Relaxed structures: Fm-3m Pt(111) on F-43m NiMnSb(110)

11 cells of Pt(111) on 3 of NiMnSb(110), with [2-31] along [1-1-2]; the film is strained by +2.7% and −3.7% in the plane and +0.7% along its normal. The learned potential PET-MAD placed the film on the substrate, for up to three pairs of terminations. DFT then relaxed up to 6 Å on each side of the interface, with the rest of the substrate held and the rest of the film rigid, and the same atoms of each slab alone.

The interface (Mn18Ni18Pt66Sb18), relaxed in r2SCAN+rVV10:
120
Lattice="4.1483 5.8666 0 -8.2965 5.8666 0 0 0 38.4" pbc="T T F"
Ni 0 1.467 7.196
Mn -2.074 2.933 7.196
Mn 2.074 2.933 7.196
Sb -6.222 5.867 7.196
Sb -2.074 5.867 7.196
Sb 2.074 5.867 7.196
Ni -4.148 7.333 7.196
Ni 0 7.333 7.196
Mn -2.074 8.8 7.196
Mn 0 0 9.27
Sb -4.148 2.933 9.27
Sb 0 2.933 9.27
Ni -6.222 4.4 9.27
Ni -2.074 4.4 9.27
Ni 2.074 4.4 9.27
Mn -4.148 5.867 9.27
Mn 0 5.867 9.27
Sb -4.148 8.8 9.27
Ni 0 1.467 11.344
Mn -2.074 2.933 11.344
Mn 2.074 2.933 11.344
Sb -6.222 5.867 11.344
Sb -2.074 5.867 11.344
Sb 2.074 5.867 11.344
Ni -4.148 7.333 11.344
Ni 0 7.333 11.344
Mn -2.074 8.8 11.344
Sb -0.004 2.909 13.437
Ni -2.073 4.392 13.425
Ni 2.064 4.39 13.445
Mn 0.001 5.848 13.418
Mn -4.151 5.851 13.406
Mn 4.128 5.856 13.428
Sb -4.159 8.791 13.415
Sb 0.005 8.786 13.413
Ni -2.079 10.256 13.411
Mn -2.075 8.768 15.448
Ni -0.026 1.431 15.543
Mn -2.073 2.94 15.488
Mn 2.047 2.915 15.522
Sb -6.244 5.841 15.489
Sb -2.079 5.856 15.508
Ni -4.166 7.304 15.477
Ni 0.011 7.3 15.485
Sb 2.062 5.807 15.572
Sb -4.129 2.99 17.443
Sb -4.114 8.774 17.497
Ni -2.054 10.203 17.526
Sb -0.102 2.886 17.584
Mn -4.233 5.918 17.584
Mn -4.1 11.695 17.648
Ni 2.03 4.293 17.708
Ni -2.117 4.519 17.651
Mn -0.002 5.968 17.656
Pt -1.699 6.258 19.633
Pt -0.953 0.986 19.741
Pt 1.391 2.541 19.737
Pt -6.53 5.745 19.664
Pt -4.306 7.361 19.722
Pt 0.557 7.82 19.736
Pt -2.033 8.931 19.747
Pt -3.899 4.66 19.784
Pt -4.68 10.086 19.788
Pt -1.313 3.613 19.872
Pt 0.978 5.201 19.869
Pt 0.71 1.091 22.032
Pt -4.97 5.887 22.037
Pt -2.705 7.482 22.03
Pt -1.993 2.142 22.104
Pt 0.302 3.743 22.127
Pt -2.35 4.818 22.102
Pt 2.596 5.368 22.096
Pt -0.102 6.409 22.087
Pt -5.354 8.556 22.073
Pt -0.47 9.081 22.09
Pt -3.086 10.154 22.061
Pt -0.363 2.295 24.343
Pt -5.643 4.445 24.339
Pt -3.388 6.046 24.325
Pt 1.516 6.566 24.342
Pt -6.017 7.103 24.32
Pt -1.135 7.636 24.337
Pt -3.753 8.707 24.331
Pt -4.121 11.372 24.329
Pt -3.018 3.372 24.354
Pt 1.911 3.902 24.351
Pt -0.748 4.968 24.358
Pt -1.008 0.868 26.586
Pt 1.255 2.468 26.586
Pt -1.385 3.535 26.586
Pt -4.025 4.601 26.586
Pt 0.878 5.135 26.586
Pt -6.665 5.668 26.586
Pt -1.762 6.201 26.586
Pt -4.402 7.268 26.586
Pt 0.5 7.801 26.586
Pt -2.139 8.868 26.586
Pt -4.779 9.934 26.586
Pt 0.615 1.029 28.846
Pt -2.024 2.096 28.846
Pt 0.238 3.696 28.846
Pt -2.401 4.762 28.846
Pt 2.501 5.296 28.846
Pt -5.041 5.829 28.846
Pt -0.139 6.362 28.846
Pt -2.779 7.429 28.846
Pt -5.418 8.496 28.846
Pt -0.516 9.029 28.846
Pt -3.156 10.096 28.846
Pt -0.393 2.258 31.148
Pt -3.033 3.324 31.148
Pt 1.869 3.858 31.148
Pt -5.673 4.391 31.148
Pt -0.77 4.924 31.148
Pt -3.41 5.991 31.148
Pt 1.492 6.524 31.148
Pt -6.05 7.058 31.148
Pt -1.148 7.591 31.148
Pt -3.787 8.658 31.148
Pt -4.165 11.324 31.148

The strained slab of Fm-3m Pt(111) alone (Pt66), relaxed in r2SCAN+rVV10:
66
Lattice="4.1483 5.8666 0 -8.2965 5.8666 0 0 0 25.6" pbc="T T F"
Pt -0.962 0.922 7.175
Pt 1.301 2.522 7.176
Pt -1.34 3.589 7.176
Pt -3.98 4.655 7.175
Pt 0.924 5.189 7.176
Pt -6.619 5.722 7.175
Pt -1.717 6.255 7.175
Pt -4.357 7.322 7.175
Pt 0.545 7.855 7.175
Pt -2.094 8.922 7.175
Pt -4.733 9.989 7.175
Pt 0.662 1.06 9.455
Pt -1.978 2.127 9.455
Pt 0.285 3.727 9.455
Pt -2.355 4.793 9.455
Pt 2.548 5.327 9.455
Pt -4.994 5.86 9.455
Pt -0.092 6.393 9.455
Pt -2.732 7.46 9.455
Pt -5.371 8.527 9.455
Pt -0.469 9.06 9.455
Pt -3.109 10.127 9.455
Pt -0.359 2.277 11.692
Pt -2.999 3.344 11.692
Pt 1.903 3.877 11.692
Pt -5.639 4.41 11.692
Pt -0.736 4.944 11.692
Pt -3.376 6.01 11.692
Pt 1.526 6.544 11.692
Pt -6.016 7.077 11.692
Pt -1.113 7.61 11.692
Pt -3.753 8.677 11.692
Pt -4.13 11.344 11.692
Pt -1.006 0.827 13.929
Pt 1.256 2.427 13.929
Pt -1.383 3.494 13.929
Pt -4.023 4.561 13.929
Pt 0.879 5.094 13.929
Pt -6.663 5.627 13.929
Pt -1.76 6.16 13.929
Pt -4.4 7.227 13.929
Pt 0.502 7.76 13.929
Pt -2.138 8.827 13.929
Pt -4.777 9.894 13.929
Pt 0.617 0.988 16.19
Pt -2.023 2.055 16.19
Pt 0.24 3.655 16.19
Pt -2.4 4.722 16.19
Pt 2.503 5.255 16.19
Pt -5.04 5.788 16.19
Pt -0.137 6.322 16.19
Pt -2.777 7.388 16.19
Pt -5.417 8.455 16.19
Pt -0.514 8.988 16.19
Pt -3.154 10.055 16.19
Pt -0.392 2.217 18.491
Pt -3.031 3.283 18.491
Pt 1.871 3.817 18.491
Pt -5.671 4.35 18.491
Pt -0.769 4.883 18.491
Pt -3.409 5.95 18.491
Pt 1.494 6.483 18.491
Pt -6.048 7.017 18.491
Pt -1.146 7.55 18.491
Pt -3.786 8.617 18.491
Pt -4.163 11.283 18.491
